Relaxed crystal structures

Lu2O2(O2) (C2/m), relaxed in r2SCAN:
{"group": "C2/m", "cell": {"a": 6.762, "b": 3.577, "c": 6.035, "beta": 95.77}, "sites": [["Lu", "4i", 0.1795, 0, 0.2278], ["O", "4i", 0.1454, 0, 0.8535], ["O", "4i", 0.4042, 0, 0.5478]]}

LuS2 (P21/c), relaxed in r2SCAN:
{"group": "P2_1/c", "cell": {"a": 7.747, "b": 3.821, "c": 7.743, "beta": 90.1}, "sites": [["Lu", "4e", 0.2749, 0.2906, 0.1305], ["S", "4e", 0.6298, 0.2637, 0.1256], ["S", "4e", -0.0042, 0.3364, 0.3874]]}

LuS2 (C2/m), relaxed in r2SCAN:
{"group": "C2/m", "cell": {"a": 13.946, "b": 3.914, "c": 5.26, "beta": 100.44}, "sites": [["Lu", "4i", 0.6693, 0, 0.2106], ["S", "4i", 0.6945, 0, 0.7232], ["S", "4i", 0.0342, 0, 0.1962]]}

ScO2 (Immm), relaxed in r2SCAN:
{"group": "Immm", "cell": {"a": 3.316, "b": 4.017, "c": 11.975}, "sites": [["Sc", "4i", 0, 0, 0.1712], ["O", "4j", 0.5, 0, 0.0599], ["O", "4j", 0.5, 0, 0.2804]]}

ScSe2 (Pnma), relaxed in r2SCAN:
{"group": "Pnma", "cell": {"a": 22.68, "b": 3.974, "c": 6.715}, "sites": [["Sc", "4c", 0.0609, 0.25, 0.6012], ["Sc", "4c", 0.3129, 0.25, 0.5363], ["Se", "4c", 0.354, 0.25, 0.9372], ["Se", "4c", 0.1215, 0.25, 0.9437], ["Se", "4c", 0.2684, 0.25, 0.1471], ["Se", "4c", 0.003, 0.25, 0.267]]}

LuS2 (Immm), relaxed in r2SCAN:
{"group": "Immm", "cell": {"a": 3.843, "b": 5.304, "c": 12.551}, "sites": [["Lu", "4i", 0, 0, 0.3482], ["S", "4g", 0, 0.3002, 0], ["S", "4j", 0.5, 0, 0.208]]}

LuS2 (P-1), relaxed in r2SCAN:
{"group": "P-1", "cell": {"a": 3.965, "b": 5.274, "c": 7.018, "alpha": 69.34, "beta": 103.22, "gamma": 91.65}, "sites": [["Lu", "2i", 0.7, 0.8331, 0.3147], ["S", "2i", 0.6986, 0.2881, 0.4115], ["S", "2i", 0.1007, 0.8025, 0.0267]]}

ScSe2 (Pnnm), relaxed in r2SCAN:
{"group": "Pnnm", "cell": {"a": 5.369, "b": 14.059, "c": 3.89}, "sites": [["Sc", "4g", 0.1345, 0.1761, 0.5], ["Se", "4g", 0.6372, 0.1871, 0.5], ["Se", "4g", 0.1929, 0.0414, 0]]}

HoS2 (P-1), relaxed in r2SCAN:
{"group": "P-1", "cell": {"a": 4.012, "b": 5.34, "c": 7.133, "alpha": 69.01, "beta": 103.64, "gamma": 91.19}, "sites": [["Ho", "2i", 0.6892, 0.8368, 0.3125], ["S", "2i", 0.7036, 0.2886, 0.4138], ["S", "2i", 0.0884, 0.8031, 0.0214]]}

ScSe2 (C2/m), relaxed in r2SCAN0:
{"group": "C2/m", "cell": {"a": 14.225, "b": 3.882, "c": 5.367, "beta": 99.72}, "sites": [["Sc", "4i", 0.6755, 0, 0.2156], ["Se", "4i", 0.6883, 0, 0.7229], ["Se", "4i", 0.0406, 0, 0.2099]]}
